Relaxed crystal structures

SnO (P21/c), relaxed in r2SCAN:
{"group": "P2_1/c", "cell": {"a": 5.704, "b": 5.014, "c": 5.825, "beta": 100.13}, "sites": [["Sn", "4e", 0.2365, -0.0105, 0.2116], ["O", "4e", 0.0968, 0.8144, 0.8875]]}

Sn5O2(PO4)2 (C2), relaxed in r2SCAN:
{"group": "C2", "cell": {"a": 23.744, "b": 4.911, "c": 5.186, "beta": 84.18}, "sites": [["Sn", "2a", 0, 0.122, 0], ["Sn", "4c", 0.1379, 0.5208, 0.7814], ["Sn", "4c", 0.2181, 0.0826, 0.2777], ["P", "4c", 0.0872, -0.0002, 0.4759], ["O", "4c", 0.0955, 0.309, 0.5097], ["O", "4c", 0.1479, 0.8641, 0.5002], ["O", "4c", 0.0701, 0.9416, 0.2091], ["O", "4c", 0.0496, 0.8747, 0.7021], ["O", "4c", 0.2162, 0.3797, 0.5643]]}

Sn4O(PO4)2 (I-4), relaxed in r2SCAN:
{"group": "I-4", "cell": {"a": 7.859, "c": 8.228}, "sites": [["Sn", "8g", 0.2005, 0.1478, 0.1478], ["P", "2b", 0, 0, 0.5], ["P", "2c", 0, 0.5, 0.25], ["O", "2a", 0, 0, 0], ["O", "8g", 0.1262, 0.0974, 0.3919], ["O", "8g", 0.009, 0.3384, 0.1439]]}

Sn3O4 (Aea2), relaxed in r2SCAN:
{"group": "Aea2", "cell": {"a": 4.894, "b": 16.658, "c": 5.76}, "sites": [["Sn", "4a", 0, 0, 0], ["Sn", "8b", 0.0032, 0.1565, 0.3444], ["O", "8b", 0.2684, 0.0511, 0.7715], ["O", "8b", 0.8039, 0.1081, 0.0502]]}

Sn3O4 (Pnma), relaxed in r2SCAN:
{"group": "Pnma", "cell": {"a": 5.772, "b": 20.416, "c": 4.884}, "sites": [["Sn", "4a", 0, 0, 0], ["Sn", "8d", 0.3297, 0.1293, 0.0003], ["O", "8d", 0.7866, 0.0386, 0.3026], ["O", "8d", 0.0232, 0.0915, 0.8218]]}

Sn3O4 (Pccn), relaxed in r2SCAN:
{"group": "Pccn", "cell": {"a": 17.544, "b": 4.909, "c": 5.756}, "sites": [["Sn", "4a", 0, 0, 0], ["Sn", "8e", 0.1504, -0.002, 0.33], ["O", "8e", 0.0449, 0.3037, 0.7877], ["O", "8e", 0.1063, 0.8228, 0.0228]]}

Sn3O4 (C2/c), relaxed in r2SCAN:
{"group": "C2/c", "cell": {"a": 17.952, "b": 4.906, "c": 5.76, "beta": 102.06}, "sites": [["Sn", "4c", 0.25, 0.25, 0], ["Sn", "8f", 0.4004, 0.2481, 0.4278], ["O", "8f", 0.2949, 0.5536, 0.8168], ["O", "8f", 0.3563, 0.0726, 0.092]]}
